Relaxed structures from a DFT study of Mn at the coincidence interface of Cu(111) with bcc Ta(110)

They can include metastable forms and reference structures, such as a clean host or a free molecule. Learned potentials proposed many of the starting structures, and made any amorphous part.

A periodic cell (Cu97MnTa40, net moment 3.4 μB), relaxed in r2SCAN with the first 24 atoms held:
138
Lattice="7.5846 4.379 0 -2.5282 8.7579 0 0.9129 1.7468 23.9855" pbc="T T T"
Ta 0.338 3.872 20.048
Ta 3.619 4.77 20.002
Ta 6.896 5.652 20.015
Ta 4.634 7.392 20.05
Ta -0.975 8.268 20.037
Ta 0.043 10.903 19.997
Ta 3.338 11.817 20.033
Ta 1.357 6.507 20.109
Ta 2.33 9.189 20.098
Ta 5.619 10.016 20.083
Cu 1.108 2.26 22.237
Cu 2.27 4.449 22.222
Cu 5.094 4.63 22.236
Cu 1.385 11.192 22.22
Cu 3.554 6.615 22.31
Cu 6.22 6.824 22.319
Cu 0.084 9.008 22.298
Cu 5.026 13.202 22.303
Cu 4.904 8.844 22.408
Cu 3.815 10.988 22.425
Cu 6.289 11.154 22.401
Cu 7.389 9.021 22.455
Cu 1.112 6.769 22.619
Cu 2.482 8.844 22.604
Cu 2.813 2.093 0.334
Cu 0.255 2.047 0.413
Cu 6.594 4.241 0.392
Cu 4.069 4.252 0.401
Cu -0.966 8.675 0.374
Cu 2.811 10.817 0.414
Cu 1.527 4.213 0.5
Cu 5.316 6.423 0.505
Cu 4.081 8.604 0.513
Cu 1.538 8.653 0.502
Cu 5.356 10.844 0.453
Cu -1.025 4.245 0.591
Cu 2.811 6.386 0.553
Cu 0.251 6.465 0.598
Cu 1.564 1.351 2.466
Cu 2.825 3.522 2.495
Cu 5.351 3.527 2.481
Cu 6.615 5.708 2.507
Cu 1.544 10.108 2.504
Cu 4.063 10.092 2.52
Cu 5.349 12.297 2.488
Cu 0.276 3.509 2.553
Cu -1.017 5.714 2.599
Cu 1.525 5.696 2.583
Cu 4.074 5.695 2.555
Cu 0.262 7.923 2.564
Cu 2.786 7.891 2.562
Cu 5.309 7.884 2.591
Cu 0.303 0.611 4.555
Cu 1.559 2.8 4.562
Cu 4.088 2.799 4.558
Cu 0.255 4.979 4.628
Cu 2.804 4.977 4.593
Cu 5.353 4.985 4.568
Cu -1 7.175 4.629
Cu 1.518 7.163 4.631
Cu 4.045 7.162 4.627
Cu 6.596 7.172 4.599
Cu 0.282 9.37 4.591
Cu 2.796 9.351 4.596
Cu 5.304 9.354 4.641
Cu 4.082 11.549 4.563
Cu 0.295 2.077 6.61
Cu 2.815 2.072 6.624
Cu 6.624 4.248 6.601
Cu 1.53 4.266 6.637
Cu 4.082 4.262 6.609
Cu 5.331 6.454 6.641
Cu 2.817 10.798 6.621
Cu 0.258 6.438 6.717
Cu 2.781 6.43 6.684
Cu -0.983 8.63 6.679
Cu 1.535 8.612 6.682
Cu 4.045 8.612 6.719
Cu 6.576 8.637 6.689
Cu 5.322 10.81 6.702
Cu 2.792 3.574 8.635
Cu 6.625 5.712 8.611
Cu 2.824 12.245 8.601
Cu 1.522 1.357 8.693
Cu 0.285 3.539 8.691
Cu 4.081 5.741 8.684
Cu 1.532 10.072 8.678
Cu -0.983 5.727 8.807
Cu 1.534 5.707 8.796
Cu 0.28 7.907 8.795
Cu 2.801 7.852 8.819
Cu 5.352 7.919 8.782
Cu 4.056 10.056 8.798
Cu 5.311 12.26 8.75
Cu 4.012 2.864 10.585
Cu 5.386 4.923 10.562
Cu 6.718 7.053 10.728
Cu 1.608 2.874 10.771
Cu 0.154 9.476 10.783
Cu 5.274 13.693 10.801
Cu 0.291 4.876 10.876
Cu 2.957 5.102 10.857
Cu -1.029 7.26 10.881
Mn 2.655 9.271 10.943
Cu 5.413 9.451 10.949
Cu 3.925 11.491 10.901
Cu 1.428 7.06 10.969
Cu 4.284 7.227 10.952
Ta 0.953 1.714 13.108
Ta 1.933 4.33 13.133
Ta 5.267 5.239 13.074
Ta 6.256 7.872 13.132
Ta 1.748 11.317 13.092
Ta -0.304 6.088 13.177
Ta 2.962 6.952 13.186
Ta 0.735 8.682 13.176
Ta 4.003 9.585 13.231
Ta 5.032 12.224 13.154
Ta 0.323 3.9 15.433
Ta 3.615 4.763 15.396
Ta 6.898 5.658 15.399
Ta -0.938 8.273 15.444
Ta 0.074 10.897 15.398
Ta 3.358 11.79 15.427
Ta 1.34 6.519 15.477
Ta 4.621 7.388 15.459
Ta 2.351 9.15 15.489
Ta 5.626 10.027 15.474
Ta 0.957 1.708 17.719
Ta 1.967 4.339 17.73
Ta 5.247 5.213 17.714
Ta 1.703 11.342 17.726
Ta -0.309 6.076 17.799
Ta 2.972 6.97 17.786
Ta 6.261 7.834 17.761
Ta 0.701 8.709 17.776
Ta 3.982 9.599 17.798
Ta 5.001 12.221 17.752

A periodic cell (Cu97MnTa40, net moment 3.3 μB), relaxed in r2SCAN with the first 24 atoms held:
138
Lattice="7.5846 4.379 0 -2.5282 8.7579 0 0.9129 1.7468 23.9855" pbc="T T T"
Ta 0.338 3.872 20.048
Ta 3.619 4.77 20.002
Ta 6.896 5.652 20.015
Ta 4.634 7.392 20.05
Ta -0.975 8.268 20.037
Ta 0.043 10.903 19.997
Ta 3.338 11.817 20.033
Ta 1.357 6.507 20.109
Ta 2.33 9.189 20.098
Ta 5.619 10.016 20.083
Cu 1.108 2.26 22.237
Cu 2.27 4.449 22.222
Cu 5.094 4.63 22.236
Cu 1.385 11.192 22.22
Cu 3.554 6.615 22.31
Cu 6.22 6.824 22.319
Cu 0.084 9.008 22.298
Cu 5.026 13.202 22.303
Cu 4.904 8.844 22.408
Cu 3.815 10.988 22.425
Cu 6.289 11.154 22.401
Cu 7.389 9.021 22.455
Cu 1.112 6.769 22.619
Cu 2.482 8.844 22.604
Cu 2.822 2.092 0.336
Cu 0.263 2.047 0.411
Cu 6.603 4.241 0.393
Cu 4.078 4.251 0.401
Cu -0.957 8.675 0.374
Cu 2.821 10.817 0.415
Cu 1.536 4.213 0.499
Cu 5.325 6.422 0.506
Cu 4.09 8.605 0.512
Cu 1.547 8.652 0.503
Cu 5.366 10.844 0.452
Cu -1.015 4.244 0.592
Cu 2.819 6.386 0.552
Cu 0.26 6.464 0.6
Cu 1.579 1.351 2.462
Cu 2.842 3.522 2.495
Cu 5.368 3.527 2.481
Cu 6.632 5.707 2.507
Cu 1.561 10.107 2.504
Cu 4.08 10.092 2.522
Cu 5.365 12.295 2.488
Cu 0.293 3.509 2.554
Cu -1.001 5.712 2.601
Cu 1.543 5.695 2.583
Cu 4.089 5.694 2.555
Cu 0.278 7.921 2.567
Cu 2.802 7.89 2.562
Cu 5.325 7.884 2.591
Cu 0.327 0.611 4.553
Cu 1.585 2.799 4.563
Cu 4.112 2.797 4.557
Cu 0.283 4.978 4.626
Cu 2.828 4.979 4.597
Cu 5.376 4.984 4.567
Cu -0.978 7.172 4.634
Cu 1.543 7.161 4.632
Cu 4.069 7.161 4.628
Cu 6.619 7.171 4.597
Cu 2.82 9.349 4.596
Cu 0.303 9.371 4.588
Cu 5.328 9.352 4.642
Cu 4.105 11.548 4.566
Cu 0.326 2.079 6.606
Cu 2.848 2.07 6.628
Cu 6.655 4.249 6.599
Cu 1.567 4.266 6.644
Cu 4.113 4.26 6.606
Cu 5.363 6.451 6.639
Cu 2.848 10.793 6.626
Cu 0.291 6.435 6.718
Cu 2.814 6.435 6.693
Cu -0.956 8.627 6.676
Cu 1.559 8.614 6.673
Cu 4.076 8.613 6.719
Cu 6.618 8.638 6.68
Cu 5.346 10.802 6.714
Cu 2.837 3.569 8.644
Cu 6.665 5.718 8.615
Cu 2.868 12.246 8.591
Cu 1.557 1.357 8.684
Cu 0.333 3.54 8.7
Cu 4.121 5.738 8.691
Cu 1.571 10.062 8.68
Cu -0.941 5.723 8.809
Cu 1.585 5.709 8.806
Cu 0.304 7.901 8.781
Cu 2.816 7.877 8.815
Cu 5.408 7.92 8.754
Cu 4.083 10.033 8.834
Cu 5.342 12.253 8.75
Cu 5.459 4.906 10.571
Cu 1.564 11.601 10.571
Cu 6.768 7.065 10.749
Cu 1.669 2.86 10.784
Cu 0.208 9.476 10.752
Cu 5.332 13.69 10.79
Cu 0.352 4.886 10.878
Cu 3.008 5.046 10.882
Cu -0.977 7.273 10.883
Mn 4.25 7.264 10.931
Cu 3.971 11.448 10.891
Cu 1.485 7.076 10.964
Cu 2.624 9.3 10.963
Cu 5.483 9.461 10.957
Ta 0.947 1.71 13.109
Ta 1.922 4.329 13.141
Ta 5.229 5.233 13.08
Ta 0.711 8.684 13.148
Ta 1.707 11.312 13.084
Ta 5.025 12.223 13.149
Ta -0.321 6.091 13.177
Ta 2.952 6.955 13.231
Ta 6.228 7.871 13.159
Ta 3.991 9.588 13.184
Ta 0.312 3.9 15.437
Ta 3.607 4.757 15.412
Ta 6.886 5.655 15.4
Ta -0.947 8.274 15.441
Ta 0.061 10.893 15.396
Ta 3.349 11.784 15.412
Ta 1.332 6.523 15.478
Ta 4.612 7.398 15.476
Ta 2.341 9.16 15.472
Ta 5.618 10.031 15.473
Ta 0.953 1.707 17.718
Ta 1.963 4.339 17.736
Ta 5.243 5.212 17.721
Ta 1.7 11.34 17.719
Ta 4.996 12.221 17.746
Ta -0.312 6.08 17.799
Ta 2.968 6.972 17.787
Ta 6.256 7.835 17.762
Ta 0.696 8.71 17.775
Ta 3.978 9.601 17.796

A periodic cell (Cu97MnTa40, net moment 3.3 μB), relaxed in r2SCAN with the first 24 atoms held:
138
Lattice="7.5846 4.379 0 -2.5282 8.7579 0 0.9129 1.7468 23.9855" pbc="T T T"
Ta 0.338 3.872 20.048
Ta 3.619 4.77 20.002
Ta 6.896 5.652 20.015
Ta 4.634 7.392 20.05
Ta -0.975 8.268 20.037
Ta 0.043 10.903 19.997
Ta 3.338 11.817 20.033
Ta 1.357 6.507 20.109
Ta 2.33 9.189 20.098
Ta 5.619 10.016 20.083
Cu 1.108 2.26 22.237
Cu 2.27 4.449 22.222
Cu 5.094 4.63 22.236
Cu 1.385 11.192 22.22
Cu 3.554 6.615 22.31
Cu 6.22 6.824 22.319
Cu 0.084 9.008 22.298
Cu 5.026 13.202 22.303
Cu 4.904 8.844 22.408
Cu 3.815 10.988 22.425
Cu 6.289 11.154 22.401
Cu 7.389 9.021 22.455
Cu 1.112 6.769 22.619
Cu 2.482 8.844 22.604
Cu 2.821 2.085 0.336
Cu 0.263 2.038 0.411
Cu 4.077 4.242 0.401
Cu 6.602 4.232 0.392
Cu -0.957 8.666 0.372
Cu 2.821 10.808 0.415
Cu 1.535 4.203 0.498
Cu 5.324 6.414 0.505
Cu 1.547 8.644 0.504
Cu 4.09 8.595 0.511
Cu 5.366 10.835 0.453
Cu -1.016 4.235 0.592
Cu 2.818 6.376 0.552
Cu 0.261 6.456 0.599
Cu 1.58 1.333 2.461
Cu 2.84 3.507 2.495
Cu 5.367 3.512 2.481
Cu 6.629 5.692 2.505
Cu 1.561 10.092 2.503
Cu 4.081 10.076 2.521
Cu 5.365 12.28 2.486
Cu 0.291 3.491 2.554
Cu -1 5.696 2.598
Cu 1.541 5.676 2.583
Cu 4.088 5.678 2.557
Cu 0.279 7.905 2.565
Cu 2.803 7.874 2.561
Cu 5.324 7.867 2.594
Cu 0.324 0.59 4.548
Cu 1.583 2.772 4.561
Cu 4.111 2.777 4.557
Cu 0.278 4.95 4.629
Cu 2.824 4.955 4.598
Cu 5.373 4.963 4.569
Cu -0.978 7.149 4.627
Cu 1.543 7.136 4.627
Cu 4.067 7.138 4.633
Cu 6.616 7.147 4.602
Cu 0.306 9.346 4.585
Cu 2.822 9.327 4.593
Cu 5.33 9.33 4.642
Cu 4.106 11.526 4.562
Cu 0.323 2.047 6.609
Cu 2.85 2.037 6.625
Cu 1.561 4.224 6.639
Cu 4.109 4.236 6.611
Cu 6.653 4.222 6.596
Cu 2.849 10.767 6.618
Cu 0.288 6.4 6.704
Cu 2.814 6.402 6.698
Cu 5.357 6.423 6.651
Cu -0.958 8.603 6.659
Cu 1.567 8.578 6.667
Cu 4.081 8.585 6.72
Cu 6.608 8.601 6.698
Cu 5.349 10.776 6.708
Cu 2.838 3.529 8.642
Cu 6.661 5.679 8.617
Cu 2.863 12.215 8.588
Cu 0.32 3.492 8.713
Cu 4.118 5.708 8.714
Cu 0.297 7.864 8.747
Cu 1.579 10.014 8.668
Cu -0.966 10.081 8.679
Cu 5.344 12.227 8.739
Cu 1.578 5.649 8.78
Cu -0.942 5.684 8.809
Cu 2.841 7.838 8.824
Cu 5.389 7.879 8.793
Cu 4.085 10.016 8.813
Cu 5.461 4.859 10.58
Cu 1.567 11.532 10.554
Cu 0.222 9.425 10.74
Cu 1.673 2.834 10.783
Cu 6.736 7.002 10.761
Cu 5.353 13.669 10.785
Cu 0.309 4.817 10.899
Cu 3.048 5.009 10.897
Mn 1.494 7.033 10.94
Cu -1.019 7.216 10.871
Cu 5.435 9.398 10.934
Cu 3.977 11.432 10.886
Cu 4.28 7.211 10.968
Cu 2.682 9.269 10.956
Ta 0.933 1.74 13.104
Ta 1.918 4.362 13.146
Ta 5.241 5.259 13.079
Ta 6.243 7.888 13.148
Ta 1.725 11.353 13.071
Ta 5.008 12.248 13.149
Ta -0.321 6.108 13.192
Ta 2.957 6.978 13.23
Ta 0.722 8.706 13.165
Ta 3.996 9.613 13.187
Ta 0.315 3.912 15.441
Ta 3.606 4.774 15.411
Ta 6.886 5.672 15.4
Ta -0.951 8.289 15.443
Ta 0.066 10.909 15.386
Ta 3.347 11.802 15.414
Ta 1.327 6.536 15.495
Ta 4.606 7.412 15.462
Ta 2.345 9.175 15.473
Ta 5.618 10.044 15.473
Ta 0.953 1.714 17.715
Ta 1.964 4.345 17.738
Ta 5.244 5.218 17.721
Ta 1.7 11.348 17.717
Ta 4.995 12.228 17.749
Ta -0.314 6.084 17.802
Ta 2.967 6.977 17.79
Ta 6.255 7.839 17.762
Ta 0.697 8.717 17.776
Ta 3.978 9.607 17.794

A periodic cell (Cu97MnTa40, net moment 3.3 μB), relaxed in r2SCAN with the first 24 atoms held:
138
Lattice="7.5846 4.379 0 -2.5282 8.7579 0 0.9129 1.7468 23.9855" pbc="T T T"
Ta 0.338 3.872 20.048
Ta 3.619 4.77 20.002
Ta 6.896 5.652 20.015
Ta 4.634 7.392 20.05
Ta -0.975 8.268 20.037
Ta 0.043 10.903 19.997
Ta 3.338 11.817 20.033
Ta 1.357 6.507 20.109
Ta 2.33 9.189 20.098
Ta 5.619 10.016 20.083
Cu 1.108 2.26 22.237
Cu 2.27 4.449 22.222
Cu 5.094 4.63 22.236
Cu 1.385 11.192 22.22
Cu 3.554 6.615 22.31
Cu 6.22 6.824 22.319
Cu 0.084 9.008 22.298
Cu 5.026 13.202 22.303
Cu 4.904 8.844 22.408
Cu 3.815 10.988 22.425
Cu 6.289 11.154 22.401
Cu 7.389 9.021 22.455
Cu 1.112 6.769 22.619
Cu 2.482 8.844 22.604
Cu 2.817 2.102 0.335
Cu 0.259 2.057 0.413
Cu 4.072 4.26 0.401
Cu 6.598 4.25 0.393
Cu -0.962 8.684 0.372
Cu 2.814 10.826 0.414
Cu 1.531 4.224 0.5
Cu 5.32 6.431 0.505
Cu 4.086 8.614 0.512
Cu 1.542 8.662 0.503
Cu 5.36 10.853 0.451
Cu -1.02 4.253 0.592
Cu 2.814 6.397 0.555
Cu 0.255 6.474 0.598
Cu 1.571 1.367 2.466
Cu 2.832 3.541 2.495
Cu 5.357 3.543 2.481
Cu 6.622 5.724 2.507
Cu 1.55 10.125 2.506
Cu 4.07 10.109 2.52
Cu 5.355 12.313 2.487
Cu 0.285 3.526 2.555
Cu -1.011 5.73 2.596
Cu 1.532 5.714 2.584
Cu 4.081 5.712 2.555
Cu 0.269 7.939 2.565
Cu 2.794 7.91 2.562
Cu 5.316 7.9 2.59
Cu 0.312 0.635 4.555
Cu 1.572 2.823 4.566
Cu 4.094 2.824 4.558
Cu 0.265 5.003 4.624
Cu 2.813 5.006 4.596
Cu 5.362 5.006 4.566
Cu -0.992 7.198 4.627
Cu 1.531 7.191 4.629
Cu 4.056 7.187 4.627
Cu 6.607 7.194 4.596
Cu 0.291 9.394 4.596
Cu 2.805 9.376 4.6
Cu 5.313 9.376 4.636
Cu 4.09 11.572 4.563
Cu 0.312 2.108 6.608
Cu 2.83 2.099 6.637
Cu 1.545 4.3 6.636
Cu 4.09 4.295 6.61
Cu 6.636 4.276 6.601
Cu 5.345 6.479 6.633
Cu 2.822 10.833 6.623
Cu 0.276 6.474 6.699
Cu 2.795 6.474 6.692
Cu 1.549 8.648 6.695
Cu 4.056 8.643 6.718
Cu -0.974 8.658 6.68
Cu 6.592 8.665 6.68
Cu 5.329 10.837 6.698
Cu 5.361 3.533 8.603
Cu 2.803 3.609 8.642
Cu 6.649 5.747 8.603
Cu 1.538 1.387 8.697
Cu 0.303 3.579 8.691
Cu 4.088 5.783 8.681
Cu 1.553 10.11 8.706
Cu -0.953 5.766 8.774
Cu 1.559 5.756 8.783
Cu 0.292 7.947 8.786
Cu 5.367 7.943 8.761
Cu 4.05 10.097 8.788
Cu 5.322 12.28 8.762
Cu 2.82 7.917 8.863
Cu 5.409 4.994 10.55
Cu 4.033 2.918 10.595
Cu 6.733 7.102 10.726
Cu 1.614 2.893 10.776
Cu 0.206 9.53 10.781
Cu 5.296 13.718 10.797
Cu 0.352 4.941 10.862
Cu 2.97 5.12 10.862
Cu 1.48 7.131 10.945
Cu -0.971 7.323 10.897
Mn 5.415 9.492 10.927
Cu 3.893 11.528 10.909
Cu 4.26 7.255 10.951
Cu 2.643 9.325 10.982
Ta 0.968 1.685 13.106
Ta 1.945 4.311 13.137
Ta 5.238 5.196 13.067
Ta 1.721 11.29 13.092
Ta -0.312 6.068 13.189
Ta 2.957 6.934 13.183
Ta 6.24 7.846 13.153
Ta 0.716 8.665 13.161
Ta 3.998 9.565 13.233
Ta 5.034 12.192 13.151
Ta 0.323 3.885 15.437
Ta 3.611 4.746 15.401
Ta 6.892 5.643 15.389
Ta -0.944 8.262 15.447
Ta 0.071 10.881 15.4
Ta 3.355 11.774 15.424
Ta 1.337 6.507 15.475
Ta 4.614 7.374 15.462
Ta 2.351 9.138 15.474
Ta 5.63 10.014 15.491
Ta 0.955 1.702 17.716
Ta 1.967 4.333 17.734
Ta 5.246 5.205 17.713
Ta 1.702 11.335 17.726
Ta -0.308 6.073 17.801
Ta 2.97 6.964 17.784
Ta 6.259 7.828 17.763
Ta 0.7 8.705 17.776
Ta 3.982 9.593 17.799
Ta 4.998 12.215 17.752

A periodic cell (Cu97MnTa40, net moment 3.4 μB), relaxed in r2SCAN with the first 24 atoms held:
138
Lattice="7.5846 4.379 0 -2.5282 8.7579 0 0.9129 1.7468 23.9855" pbc="T T T"
Ta 0.338 3.872 20.048
Ta 3.619 4.77 20.002
Ta 6.896 5.652 20.015
Ta 4.634 7.392 20.05
Ta -0.975 8.268 20.037
Ta 0.043 10.903 19.997
Ta 3.338 11.817 20.033
Ta 1.357 6.507 20.109
Ta 2.33 9.189 20.098
Ta 5.619 10.016 20.083
Cu 1.108 2.26 22.237
Cu 2.27 4.449 22.222
Cu 5.094 4.63 22.236
Cu 1.385 11.192 22.22
Cu 3.554 6.615 22.31
Cu 6.22 6.824 22.319
Cu 0.084 9.008 22.298
Cu 5.026 13.202 22.303
Cu 4.904 8.844 22.408
Cu 3.815 10.988 22.425
Cu 6.289 11.154 22.401
Cu 7.389 9.021 22.455
Cu 1.112 6.769 22.619
Cu 2.482 8.844 22.604
Cu 2.828 2.08 0.335
Cu 0.269 2.033 0.411
Cu 4.083 4.237 0.402
Cu 6.608 4.228 0.39
Cu -0.951 8.661 0.374
Cu 2.826 10.804 0.415
Cu 1.541 4.199 0.496
Cu 5.33 6.409 0.506
Cu 1.554 8.639 0.506
Cu 4.096 8.59 0.511
Cu 5.372 10.83 0.453
Cu -1.01 4.23 0.594
Cu 0.266 6.45 0.601
Cu 2.823 6.371 0.55
Cu 1.592 1.326 2.462
Cu 2.851 3.498 2.493
Cu 5.38 3.503 2.48
Cu 6.641 5.683 2.505
Cu 1.573 10.083 2.504
Cu 4.092 10.066 2.522
Cu 5.376 12.272 2.484
Cu 0.304 3.483 2.551
Cu -0.99 5.686 2.603
Cu 1.551 5.667 2.583
Cu 4.098 5.67 2.555
Cu 0.291 7.895 2.566
Cu 2.814 7.864 2.563
Cu 5.334 7.858 2.595
Cu 0.344 0.578 4.548
Cu 1.6 2.763 4.562
Cu 4.129 2.764 4.554
Cu 0.293 4.937 4.631
Cu 2.841 4.943 4.598
Cu 5.391 4.952 4.564
Cu -0.965 7.138 4.626
Cu 1.56 7.12 4.63
Cu 4.084 7.125 4.637
Cu 6.636 7.136 4.598
Cu 0.324 9.331 4.584
Cu 2.838 9.312 4.596
Cu 4.123 11.514 4.561
Cu 5.343 9.314 4.65
Cu 0.348 2.035 6.609
Cu 2.873 2.021 6.615
Cu 1.583 4.215 6.646
Cu 4.134 4.219 6.604
Cu 6.676 4.211 6.591
Cu 5.389 6.41 6.642
Cu 2.87 10.751 6.614
Cu 0.302 6.385 6.701
Cu 2.835 6.385 6.705
Cu -0.932 8.585 6.666
Cu 1.589 8.553 6.673
Cu 4.093 8.56 6.739
Cu 6.63 8.584 6.702
Cu 5.365 10.758 6.708
Cu 2.869 3.51 8.636
Cu 6.698 5.667 8.623
Cu 2.895 12.202 8.583
Cu 0.356 3.48 8.723
Cu 4.172 5.685 8.693
Cu 1.609 9.987 8.651
Cu -0.933 10.068 8.674
Cu 5.366 12.211 8.732
Cu -0.931 5.661 8.803
Cu 1.585 5.651 8.786
Cu 0.325 7.835 8.759
Cu 5.419 7.856 8.8
Cu 4.101 9.986 8.813
Cu 2.858 7.79 8.878
Cu 1.626 11.482 10.538
Cu 5.521 4.832 10.602
Cu 0.266 9.395 10.714
Cu 1.717 2.795 10.803
Cu 6.786 6.994 10.777
Cu 5.407 13.653 10.778
Cu 0.341 4.818 10.9
Mn 3.033 5.018 10.884
Cu -0.998 7.198 10.853
Cu 5.462 9.383 10.935
Cu 4.016 11.39 10.874
Cu 1.446 7.046 10.962
Cu 4.337 7.198 10.98
Cu 2.697 9.198 10.967
Ta 0.923 1.732 13.108
Ta 5.202 5.278 13.098
Ta 0.701 8.719 13.146
Ta 1.702 11.361 13.067
Ta 4.998 12.253 13.144
Ta 1.91 4.364 13.197
Ta -0.325 6.12 13.169
Ta 2.938 6.99 13.198
Ta 6.232 7.899 13.154
Ta 3.998 9.629 13.184
Ta 0.31 3.921 15.445
Ta 3.599 4.788 15.431
Ta 6.876 5.677 15.401
Ta -0.96 8.293 15.436
Ta 0.063 10.91 15.396
Ta 3.338 11.805 15.413
Ta 1.32 6.552 15.485
Ta 4.6 7.422 15.463
Ta 2.337 9.177 15.462
Ta 5.615 10.052 15.469
Ta 0.95 1.715 17.72
Ta 1.961 4.349 17.74
Ta 5.24 5.22 17.722
Ta 1.699 11.349 17.721
Ta 4.992 12.23 17.746
Ta -0.318 6.089 17.8
Ta 2.963 6.983 17.79
Ta 6.253 7.844 17.763
Ta 0.693 8.72 17.768
Ta 3.975 9.61 17.789

A periodic cell (Cu97MnTa40, net moment 4.1 μB), relaxed in r2SCAN with the first 24 atoms held:
138
Lattice="7.5846 4.379 0 -2.5282 8.7579 0 0.9129 1.7468 23.9855" pbc="T T T"
Ta 0.338 3.872 20.048
Ta 3.619 4.77 20.002
Ta 6.896 5.652 20.015
Ta 4.634 7.392 20.05
Ta -0.975 8.268 20.037
Ta 0.043 10.903 19.997
Ta 3.338 11.817 20.033
Ta 1.357 6.507 20.109
Ta 2.33 9.189 20.098
Ta 5.619 10.016 20.083
Cu 1.108 2.26 22.237
Cu 2.27 4.449 22.222
Cu 5.094 4.63 22.236
Cu 1.385 11.192 22.22
Cu 3.554 6.615 22.31
Cu 6.22 6.824 22.319
Cu 0.084 9.008 22.298
Cu 5.026 13.202 22.303
Cu 4.904 8.844 22.408
Cu 3.815 10.988 22.425
Cu 6.289 11.154 22.401
Cu 7.389 9.021 22.455
Cu 1.112 6.769 22.619
Cu 2.482 8.844 22.604
Cu 2.818 2.087 0.334
Cu 0.259 2.042 0.411
Cu 4.074 4.245 0.401
Cu 6.599 4.235 0.392
Cu -0.961 8.669 0.374
Cu 2.817 10.812 0.415
Cu 1.532 4.207 0.498
Cu 5.321 6.417 0.506
Cu 1.543 8.647 0.504
Cu 4.086 8.599 0.511
Cu 5.361 10.838 0.454
Cu -1.019 4.239 0.592
Cu 2.815 6.38 0.552
Cu 0.257 6.46 0.598
Cu 1.571 1.341 2.462
Cu 2.834 3.511 2.493
Cu 5.36 3.517 2.482
Cu 6.623 5.698 2.508
Cu 1.554 10.098 2.504
Cu 4.073 10.082 2.522
Cu 5.358 12.287 2.489
Cu 0.285 3.499 2.554
Cu -1.006 5.704 2.597
Cu 1.535 5.685 2.583
Cu 4.082 5.684 2.555
Cu 0.271 7.911 2.566
Cu 2.795 7.881 2.562
Cu 5.318 7.874 2.591
Cu 0.314 0.597 4.553
Cu 1.572 2.784 4.563
Cu 4.102 2.781 4.558
Cu 0.27 4.964 4.63
Cu 2.817 4.96 4.591
Cu 5.364 4.971 4.568
Cu 1.533 7.147 4.631
Cu 4.058 7.148 4.629
Cu -0.987 7.159 4.631
Cu 6.607 7.158 4.6
Cu 2.811 9.336 4.598
Cu 5.322 9.341 4.638
Cu 0.292 9.357 4.584
Cu 4.095 11.534 4.566
Cu 0.309 2.059 6.607
Cu 2.834 2.05 6.625
Cu 1.548 4.242 6.64
Cu 4.1 4.237 6.607
Cu 6.637 4.231 6.6
Cu 5.347 6.436 6.646
Cu 2.835 10.775 6.629
Cu 0.279 6.418 6.717
Cu 2.801 6.405 6.688
Cu -0.972 8.612 6.671
Cu 1.545 8.597 6.676
Cu 4.072 8.599 6.717
Cu 6.6 8.618 6.692
Cu 5.337 10.79 6.708
Cu 2.817 3.555 8.64
Cu 6.653 5.687 8.617
Cu 2.848 12.222 8.603
Cu 1.545 1.342 8.684
Cu 0.312 3.502 8.702
Cu 4.123 5.691 8.689
Cu 1.548 10.062 8.689
Cu 5.322 12.246 8.747
Cu -0.969 5.695 8.807
Cu 1.536 5.662 8.807
Cu 0.256 7.878 8.783
Cu 5.397 7.886 8.793
Cu 4.083 10.046 8.828
Mn 2.814 7.84 8.892
Cu 5.435 4.899 10.582
Cu 1.528 11.594 10.585
Cu 1.652 2.853 10.779
Cu 6.749 7.03 10.753
Cu 0.199 9.443 10.753
Cu 5.323 13.672 10.795
Cu 0.308 4.854 10.89
Cu 2.998 5.092 10.866
Cu -1.028 7.229 10.88
Cu 5.424 9.421 10.944
Cu 3.935 11.44 10.908
Cu 1.426 7.05 10.996
Cu 4.308 7.233 10.999
Cu 2.626 9.272 11.023
Ta 0.949 1.721 13.106
Ta 1.928 4.345 13.138
Ta 5.232 5.247 13.086
Ta 6.247 7.874 13.15
Ta 1.732 11.324 13.094
Ta -0.323 6.093 13.185
Ta 2.949 6.964 13.197
Ta 0.714 8.692 13.161
Ta 4.006 9.594 13.206
Ta 5.014 12.23 13.156
Ta 0.319 3.906 15.437
Ta 3.606 4.767 15.405
Ta 6.891 5.664 15.4
Ta -0.948 8.279 15.444
Ta 0.068 10.899 15.395
Ta 3.351 11.792 15.422
Ta 1.33 6.527 15.48
Ta 4.611 7.397 15.462
Ta 2.345 9.16 15.474
Ta 5.621 10.033 15.478
Ta 0.955 1.711 17.718
Ta 1.964 4.341 17.733
Ta 5.244 5.215 17.718
Ta 1.701 11.343 17.722
Ta -0.312 6.08 17.8
Ta 2.968 6.973 17.785
Ta 6.257 7.836 17.762
Ta 0.697 8.712 17.775
Ta 3.979 9.601 17.796
Ta 4.996 12.224 17.75
